Relaxed structures from a DFT study of interstitial Pt at the intrinsic stacking fault on (111) in Si (Fd-3m)

They can include metastable forms, forms that only their symmetry keeps from distorting, and reference structures, such as a clean host or a free molecule. Many lattices were held, and may come from another functional. Learned potentials proposed many of the starting structures, and made any amorphous part.

A periodic cell with the fault and a point defect at one site (1 Pt and 192 Si atoms), relaxed in r2SCAN:
193
Lattice="11.54 -6.6626 0 0 13.3252 0 0 0 25.1684" pbc="T T T"
Pt 2.937 1.699 1.133
Si 5.787 -3.324 2.333
Si 9.603 -3.324 2.342
Si 0.045 0.028 2.319
Si 7.738 0.028 2.323
Si 9.638 3.353 2.332
Si 0.013 6.677 2.333
Si 3.891 6.69 2.323
Si 7.722 6.673 2.332
Si 1.922 9.982 2.342
Si 3.907 -0.099 2.407
Si 1.866 3.437 2.407
Si 5.805 3.353 2.359
Si 7.695 -4.441 3.125
Si 11.523 -4.417 3.141
Si 5.856 -1.113 3.131
Si 9.639 -1.103 3.121
Si 7.727 2.243 3.124
Si 1.963 5.631 3.132
Si 5.804 5.573 3.124
Si 9.655 5.576 3.111
Si 0 8.887 3.125
Si 3.862 8.902 3.122
Si 1.935 12.19 3.141
Si 3.922 2.266 3.246
Si 11.527 -4.438 5.491
Si 5.789 -1.11 5.485
Si 9.621 -1.109 5.478
Si 7.697 2.226 5.48
Si 11.538 2.221 5.481
Si 1.933 5.568 5.485
Si 5.776 5.553 5.48
Si 9.626 5.558 5.47
Si 3.85 8.886 5.478
Si 7.693 8.881 5.481
Si 1.92 12.201 5.49
Si 3.83 2.211 5.554
Si 3.857 -2.219 6.261
Si 7.704 -2.225 6.271
Si 1.899 1.096 6.276
Si 5.78 1.108 6.276
Si 9.617 1.11 6.265
Si 0.008 4.45 6.261
Si 7.703 4.447 6.259
Si 11.537 4.438 6.272
Si 3.85 4.451 6.276
Si 1.925 7.784 6.271
Si 5.77 7.773 6.265
Si 9.612 7.772 6.272
Si 9.617 -5.554 8.622
Si 3.855 -2.22 8.614
Si 7.702 -2.223 8.621
Si 1.921 1.107 8.626
Si 5.781 1.109 8.625
Si 9.62 1.109 8.618
Si 0.007 4.445 8.614
Si 3.853 4.449 8.626
Si 7.701 4.444 8.613
Si 1.928 7.779 8.622
Si 5.773 7.774 8.618
Si 0.001 11.102 8.622
Si 5.776 -3.331 9.405
Si 9.626 -3.332 9.406
Si 3.852 0 9.403
Si 7.702 -0.003 9.41
Si 1.929 3.332 9.404
Si 5.778 3.334 9.404
Si 9.619 3.329 9.407
Si 0.005 6.665 9.405
Si 3.85 6.668 9.41
Si 7.695 6.662 9.407
Si 1.93 9.999 9.406
Si -0.001 13.322 9.411
Si 5.775 -3.332 11.775
Si 9.623 -3.332 11.776
Si 0.003 -0.002 11.779
Si 3.851 -0.001 11.774
Si 7.699 -0.002 11.778
Si 1.928 3.331 11.774
Si 5.776 3.332 11.774
Si 9.62 3.33 11.776
Si 0.004 6.663 11.775
Si 3.851 6.664 11.778
Si 7.696 6.662 11.776
Si 1.929 9.995 11.776
Si 9.62 -5.552 12.566
Si 3.852 -2.221 12.566
Si 7.698 -2.223 12.565
Si 1.927 1.11 12.566
Si 5.774 1.11 12.564
Si 9.621 1.109 12.568
Si 0.005 4.442 12.566
Si 3.851 4.441 12.564
Si 7.698 4.442 12.566
Si 1.927 7.773 12.565
Si 5.774 7.773 12.568
Si 0.004 11.103 12.566
Si 9.621 -5.55 14.935
Si 3.852 -2.22 14.936
Si 7.696 -2.22 14.934
Si 1.927 1.111 14.937
Si 5.773 1.112 14.933
Si 9.62 1.111 14.937
Si 0.005 4.443 14.936
Si 3.851 4.441 14.934
Si 7.7 4.443 14.934
Si 1.927 7.773 14.934
Si 5.774 7.773 14.938
Si 0.005 11.105 14.935
Si 5.774 -3.331 15.723
Si 9.62 -3.329 15.719
Si 0.003 0 15.723
Si 3.851 0.001 15.723
Si 7.695 0.001 15.721
Si 1.928 3.332 15.723
Si 5.777 3.333 15.718
Si 9.623 3.333 15.721
Si 0.004 6.664 15.723
Si 3.85 6.661 15.721
Si 7.699 6.664 15.721
Si 1.928 9.993 15.719
Si 5.773 -3.33 18.075
Si 9.617 -3.326 18.069
Si 0.001 0.001 18.075
Si 3.85 0.002 18.076
Si 7.692 0.003 18.073
Si 1.926 3.334 18.076
Si 5.779 3.337 18.068
Si 9.624 3.335 18.072
Si 0.002 6.665 18.075
Si 3.848 6.661 18.073
Si 7.7 6.667 18.072
Si 1.928 9.992 18.069
Si 11.538 -4.438 18.85
Si 3.857 2.228 18.849
Si 1.925 12.212 18.85
Si 7.698 -4.438 18.857
Si 5.771 -1.11 18.86
Si 9.615 -1.105 18.852
Si 7.702 2.226 18.851
Si 1.923 5.554 18.861
Si 5.778 5.558 18.851
Si 9.618 5.554 18.861
Si 0.005 8.886 18.857
Si 3.85 8.881 18.853
Si 7.702 -4.435 21.211
Si 1.929 -1.11 21.201
Si 5.772 -1.111 21.215
Si 9.614 -1.098 21.205
Si 0.001 2.229 21.201
Si 3.88 2.242 21.2
Si 7.708 2.23 21.203
Si 1.921 5.557 21.216
Si 5.783 5.564 21.203
Si 9.616 5.554 21.217
Si 0.009 8.891 21.211
Si 3.854 8.879 21.205
Si 1.95 1.128 21.93
Si 9.622 -5.549 21.997
Si 7.698 -2.215 21.998
Si 11.529 -2.214 21.989
Si 5.794 1.115 21.984
Si 9.627 1.12 21.995
Si 7.693 4.444 22.006
Si 3.86 4.464 21.984
Si 1.928 7.778 21.999
Si 5.781 7.78 21.995
Si 0.003 11.112 21.997
Si 3.845 11.096 21.989
Si 1.861 1.076 24.241
Si 11.457 -2.204 24.342
Si 5.8 1.092 24.333
Si 3.844 4.481 24.333
Si 3.817 11.028 24.342
Si 7.681 -2.217 24.355
Si 9.626 1.122 24.351
Si 7.664 4.427 24.366
Si 11.517 4.433 24.352
Si 1.918 7.765 24.355
Si 5.782 7.78 24.351
Si 9.595 7.761 24.352
Si 3.916 -0.105 25.063
Si 7.719 0.003 25.135
Si 11.533 0.005 25.144
Si 9.598 3.333 25.144
Si 1.865 3.449 25.063
Si 3.859 6.687 25.135
Si 7.683 6.65 25.144
Si 11.517 6.652 25.12
Si 5.769 9.989 25.144
Si 9.58 -3.35 25.155
Si 5.732 3.312 25.158
Si 1.887 9.976 25.154

A periodic cell with the fault and a point defect at one site (1 Pt and 192 Si atoms), relaxed in r2SCAN:
193
Lattice="11.54 -6.6626 0 0 13.3252 0 0 0 25.1684" pbc="T T T"
Pt 2.825 1.632 1.18
Si 5.78 -3.331 2.334
Si 9.594 -3.329 2.344
Si 0.042 0.026 2.319
Si 7.734 0.024 2.324
Si 9.631 3.35 2.334
Si 0.005 6.673 2.334
Si 3.888 6.687 2.324
Si 7.716 6.667 2.334
Si 1.914 9.975 2.343
Si 3.91 -0.113 2.413
Si 5.797 3.347 2.357
Si 1.857 3.443 2.414
Si 11.514 -4.417 3.146
Si 5.858 -1.122 3.137
Si 9.633 -1.109 3.124
Si 7.719 2.239 3.126
Si 11.532 2.22 3.127
Si 1.957 5.634 3.136
Si 5.797 5.566 3.126
Si 9.65 5.572 3.112
Si 3.855 8.898 3.124
Si 7.687 8.878 3.127
Si 1.931 12.182 3.145
Si 3.913 2.26 3.234
Si 11.52 -4.441 5.495
Si 5.784 -1.112 5.49
Si 9.616 -1.111 5.48
Si 3.824 2.208 5.546
Si 7.692 2.223 5.481
Si 11.532 2.219 5.483
Si 1.929 5.566 5.489
Si 5.771 5.55 5.481
Si 9.621 5.555 5.472
Si 3.845 8.884 5.48
Si 7.687 8.879 5.483
Si 1.914 12.199 5.494
Si 3.852 -2.221 6.263
Si 7.7 -2.228 6.274
Si 1.895 1.095 6.277
Si 5.773 1.108 6.277
Si 9.612 1.108 6.267
Si 0.003 4.447 6.263
Si 3.846 4.446 6.276
Si 7.698 4.444 6.261
Si 11.531 4.435 6.274
Si 1.92 7.782 6.273
Si 5.765 7.77 6.267
Si 9.606 7.769 6.274
Si 3.85 -2.22 8.617
Si 7.699 -2.224 8.624
Si 1.917 1.107 8.627
Si 5.777 1.109 8.626
Si 9.616 1.109 8.62
Si 0.003 4.444 8.617
Si 3.849 4.448 8.626
Si 7.696 4.443 8.615
Si 11.536 4.439 8.624
Si 1.923 7.779 8.624
Si 5.768 7.773 8.62
Si 9.612 7.771 8.625
Si 5.772 -3.332 9.407
Si 9.622 -3.332 9.408
Si 3.848 0.001 9.405
Si 7.698 -0.003 9.412
Si 1.925 3.332 9.405
Si 5.774 3.333 9.406
Si 9.615 3.329 9.409
Si 0.001 6.664 9.407
Si 3.846 6.667 9.412
Si 7.69 6.662 9.409
Si 11.535 6.66 9.413
Si 1.925 9.999 9.408
Si 5.771 -3.331 11.777
Si 9.62 -3.331 11.778
Si -0.001 -0.001 11.781
Si 3.847 0.001 11.776
Si 7.696 -0.001 11.78
Si 1.924 3.331 11.776
Si 5.773 3.333 11.776
Si 9.617 3.33 11.779
Si 0.001 6.663 11.777
Si 3.847 6.665 11.78
Si 7.693 6.663 11.779
Si 1.926 9.996 11.778
Si 9.616 -5.552 12.568
Si 3.849 -2.22 12.568
Si 7.695 -2.222 12.567
Si 1.924 1.11 12.568
Si 5.771 1.111 12.566
Si 9.618 1.11 12.57
Si 0.002 4.443 12.568
Si 3.848 4.442 12.566
Si 7.695 4.442 12.568
Si 1.923 7.774 12.567
Si 5.77 7.774 12.57
Si 0.001 11.104 12.568
Si 9.618 -5.551 14.937
Si 3.848 -2.221 14.938
Si 7.693 -2.22 14.936
Si 1.923 1.11 14.939
Si 5.77 1.111 14.935
Si 9.617 1.11 14.94
Si 0.001 4.443 14.938
Si 3.848 4.441 14.935
Si 7.696 4.443 14.936
Si 1.924 7.772 14.936
Si 5.77 7.773 14.94
Si 0.002 11.104 14.937
Si 5.771 -3.331 15.726
Si 9.616 -3.329 15.721
Si -0.001 0 15.725
Si 3.848 0.001 15.725
Si 7.692 0.001 15.724
Si 1.925 3.332 15.725
Si 5.773 3.333 15.72
Si 9.619 3.333 15.724
Si 0.001 6.663 15.725
Si 3.846 6.661 15.723
Si 7.696 6.664 15.724
Si 1.925 9.992 15.721
Si 9.613 -3.328 18.071
Si 3.846 -0.001 18.077
Si 7.689 0.001 18.075
Si 11.538 0 18.077
Si 1.922 3.332 18.077
Si 5.775 3.335 18.069
Si 9.619 3.332 18.075
Si 3.845 6.658 18.075
Si 7.695 6.665 18.075
Si 11.537 6.661 18.077
Si 1.924 9.989 18.07
Si 5.769 9.993 18.077
Si 3.853 2.225 18.85
Si 7.694 -4.44 18.859
Si 11.533 -4.44 18.851
Si 5.767 -1.112 18.863
Si 9.612 -1.107 18.855
Si 7.697 2.223 18.854
Si 1.92 5.552 18.863
Si 5.774 5.555 18.854
Si 9.614 5.551 18.863
Si 0.001 8.884 18.859
Si 3.846 8.878 18.855
Si 1.921 12.208 18.851
Si 7.697 -4.439 21.213
Si 11.534 -4.437 21.202
Si 5.766 -1.116 21.218
Si 9.61 -1.104 21.208
Si 3.876 2.239 21.201
Si 7.702 2.225 21.206
Si 9.611 5.55 21.219
Si 1.917 5.553 21.218
Si 5.778 5.559 21.206
Si 0.004 8.886 21.213
Si 3.849 8.875 21.207
Si 1.924 12.208 21.202
Si 1.945 1.123 21.923
Si 7.692 -2.22 22.001
Si 11.525 -2.218 21.994
Si 5.787 1.11 21.988
Si 9.621 1.115 21.998
Si 7.688 4.439 22.008
Si 11.538 4.444 21.999
Si 3.855 4.459 21.988
Si 1.923 7.773 22.001
Si 5.776 7.776 21.998
Si 9.617 7.772 21.999
Si 3.84 11.091 21.994
Si 1.852 1.07 24.231
Si 11.459 -2.214 24.348
Si 5.792 1.091 24.338
Si 3.84 4.472 24.337
Si 3.811 11.032 24.347
Si 7.674 -2.223 24.357
Si 9.619 1.114 24.353
Si 7.66 4.423 24.367
Si 11.51 4.426 24.354
Si 1.911 7.76 24.357
Si 5.774 7.774 24.353
Si 9.587 7.757 24.354
Si 3.908 -0.099 25.072
Si 7.71 -0.003 25.137
Si 11.527 -0.002 25.145
Si 9.592 3.325 25.146
Si 1.868 3.434 25.07
Si 7.675 6.646 25.146
Si 11.509 6.646 25.118
Si 3.851 6.68 25.136
Si 5.76 9.985 25.145
Si 9.576 -3.354 25.156
Si 5.73 3.309 25.159
Si 1.882 9.971 25.156
